Relaxed structures: R-3 CrCl3(0001) on Fm-3m MgO(100)

3 cells of CrCl3(0001) on 10 of MgO(100), with [2-1-10] along [011]; the film is strained by −0.6% and −4.3% in the plane and +2.7% along its normal. The learned potential PET-MAD placed the film on the substrate, for up to three pairs of terminations. DFT then relaxed up to 6 Å on each side of the interface, with the rest of the substrate held and the rest of the film rigid, and the same atoms of each slab alone.

The strained slab of R-3 CrCl3(0001) alone (72 Cl and 24 Cr atoms), relaxed in r2SCAN+rVV10:
96
Lattice="-5.9181 0 0 -2.9591 -14.7953 0 0 0 33.6" pbc="T T F"
Cl -5.993 -13.913 6.619
Cl -2.871 -12.208 6.608
Cl -5.99 -10.501 6.619
Cl -3.033 -8.981 6.618
Cl -5.829 -7.276 6.607
Cl -3.031 -5.569 6.619
Cl -5.992 -4.048 6.619
Cl -2.871 -2.345 6.608
Cl -5.991 -0.637 6.618
Cr -7.9 -13.866 7.976
Cr -7.899 -10.548 7.973
Cr -4.941 -8.934 7.976
Cr -4.94 -5.616 7.973
Cr -1.982 -4.002 7.976
Cr -1.982 -0.685 7.974
Cl -3.893 -13.912 9.33
Cl -7.007 -12.205 9.34
Cl -3.89 -10.505 9.329
Cl -6.851 -8.98 9.33
Cl -4.048 -7.273 9.34
Cl -6.848 -5.574 9.329
Cl -3.892 -4.048 9.33
Cl -1.089 -2.342 9.341
Cl -3.89 -0.642 9.329
Cl -5.978 -13.757 12.489
Cl -3.025 -12.299 12.489
Cl -5.813 -10.566 12.489
Cl -3.019 -8.825 12.489
Cl -5.984 -7.367 12.489
Cl -2.854 -5.635 12.489
Cl -5.978 -3.893 12.489
Cl -3.024 -2.435 12.489
Cl -5.813 -0.703 12.489
Cr -7.898 -13.851 13.854
Cr -4.939 -12.207 13.858
Cr -4.939 -8.919 13.854
Cr -1.98 -7.275 13.858
Cr -1.98 -3.988 13.854
Cr -4.939 -2.344 13.858
Cl -3.894 -13.76 15.223
Cl -6.858 -12.302 15.223
Cl -4.064 -10.56 15.223
Cl -6.853 -8.828 15.223
Cl -3.899 -7.37 15.223
Cl -7.023 -5.629 15.223
Cl -3.894 -3.896 15.223
Cl -0.94 -2.438 15.223
Cl -4.064 -0.697 15.223
Cl -5.813 -13.854 18.377
Cl -3.019 -12.113 18.377
Cl -5.984 -10.655 18.377
Cl -2.854 -8.922 18.377
Cl -5.978 -7.181 18.377
Cl -3.024 -5.723 18.377
Cl -5.813 -3.991 18.377
Cl -3.019 -2.249 18.377
Cl -5.984 -0.791 18.377
Cr -4.939 -12.207 19.742
Cr -7.898 -10.563 19.747
Cr -1.98 -7.275 19.742
Cr -4.939 -5.632 19.747
Cr -4.939 -2.344 19.742
Cr -1.98 -0.7 19.747
Cl -4.064 -13.848 21.111
Cl -6.853 -12.116 21.111
Cl -3.899 -10.658 21.111
Cl -7.023 -8.916 21.111
Cl -3.894 -7.184 21.111
Cl -6.858 -5.726 21.111
Cl -4.064 -3.985 21.111
Cl -0.935 -2.252 21.111
Cl -3.899 -0.794 21.111
Cl -5.984 -13.943 24.265
Cl -2.854 -12.21 24.265
Cl -5.978 -10.469 24.265
Cl -3.025 -9.011 24.265
Cl -5.813 -7.279 24.265
Cl -3.019 -5.537 24.265
Cl -5.984 -4.079 24.265
Cl -2.854 -2.347 24.265
Cl -5.978 -0.605 24.265
Cr -7.898 -13.851 25.635
Cr -7.898 -10.563 25.63
Cr -4.939 -8.919 25.635
Cr -4.939 -5.632 25.63
Cr -1.98 -3.988 25.635
Cr -1.98 -0.7 25.63
Cl -3.899 -13.946 26.999
Cl -7.023 -12.204 26.999
Cl -3.894 -10.472 26.999
Cl -6.858 -9.014 26.999
Cl -4.064 -7.272 26.999
Cl -6.853 -5.54 26.999
Cl -3.899 -4.082 26.999
Cl -1.105 -2.341 26.999
Cl -3.894 -0.608 26.999
